Relaxed structures: ZnS0.3125Te0.6875/ZnSe on GaAs(001)

Each layer is strained to the substrate's lattice, and an alloy is one quasirandom cell.

A superlattice of the two layers (S9Se24Te15Zn48), relaxed in r2SCAN:
96
Lattice="7.9917 0 0 0 7.9917 0 0 0 35.2001" pbc="T T T"
Zn 3.984 3.976 0.734
Zn 7.978 4.031 0.672
Zn 0.133 7.957 0.885
Zn 3.853 7.982 0.943
Te 1.958 4.022 2.322
Te 6.012 4.033 2.34
S 1.965 7.949 2.368
Te 6.017 7.967 2.415
Zn 1.857 1.857 3.742
Zn 1.982 6.106 3.889
Zn 6.182 2.038 3.955
Zn 5.995 5.967 4.079
S 0.085 2.022 5.295
Te 3.952 2.023 5.275
S 0.054 5.996 5.292
S 3.933 5.974 5.281
Zn 0.027 0.016 6.541
Zn 0.142 4.024 6.657
Zn 3.975 7.84 6.656
Zn 3.837 4.147 6.785
Te 1.971 0 8.246
S 1.962 4.037 8.197
Te 6.015 4.022 8.232
Te 6.022 7.975 8.201
Zn 1.975 2.196 9.667
Zn 1.985 5.837 9.693
Zn 5.973 1.973 9.843
Zn 6.018 6.027 9.88
Te 0.037 1.993 11.418
Te 3.92 1.978 11.412
Te 0.067 6.015 11.419
Te 3.945 5.996 11.42
Zn 4.007 3.977 13.028
Zn 7.97 4.02 13.005
Zn 0.195 7.976 13.114
Zn 3.794 7.982 13.132
Te 1.976 4.021 14.628
S 1.974 7.957 14.642
Te 6.008 7.965 14.556
Te 6.008 4.024 14.654
Zn 1.863 1.852 16.043
Zn 6.184 1.964 16.187
Zn 1.983 6.121 16.182
Zn 5.979 6.033 16.305
Te 3.983 1.964 17.546
S 0.019 6.029 17.541
S 0.059 1.964 17.564
S 3.958 6.032 17.551
Zn 0.03 4.016 18.824
Zn 3.971 4.145 18.946
Zn 0.015 7.975 18.884
Zn 3.998 7.845 19.027
Se 1.968 4.024 20.342
Se 6.028 4.023 20.295
Se 1.968 7.958 20.379
Se 6.038 7.96 20.363
Zn 1.999 2.004 21.744
Zn 6.01 2.014 21.728
Zn 1.965 5.979 21.808
Zn 6.03 5.971 21.788
Se 0.004 2.001 23.178
Se 4.008 2 23.156
Se 4.002 5.985 23.179
Se 7.989 5.984 23.245
Zn 0.004 0.016 24.628
Zn 4.003 0.003 24.593
Zn 0.006 3.973 24.635
Zn 4.003 3.986 24.6
Se 2.011 0.002 26.039
Se 5.99 0.003 26.036
Se 2.012 3.986 26.037
Se 5.991 3.986 26.036
Zn 2.005 1.998 27.47
Zn 5.994 1.996 27.463
Zn 2.004 5.985 27.459
Zn 5.995 5.988 27.452
Se 4.003 2.006 28.887
Se 7.99 2.004 28.886
Se 4.003 5.98 28.884
Se 7.99 5.979 28.881
Zn 3.998 -0.001 30.285
Zn 4.013 3.991 30.329
Zn 7.974 3.993 30.332
Zn 7.988 7.986 30.29
Se 2.001 0.003 31.695
Se 5.988 0.001 31.711
Se 2.001 3.991 31.733
Se 5.989 3.99 31.789
Zn 1.992 1.983 33.14
Zn 2.019 6.007 33.122
Zn 5.984 1.955 33.189
Zn 5.97 6.031 33.173
Se 0.021 6.051 34.529
Se 0.016 1.949 34.59
Se 3.964 1.934 34.6
Se 3.97 6.033 34.601
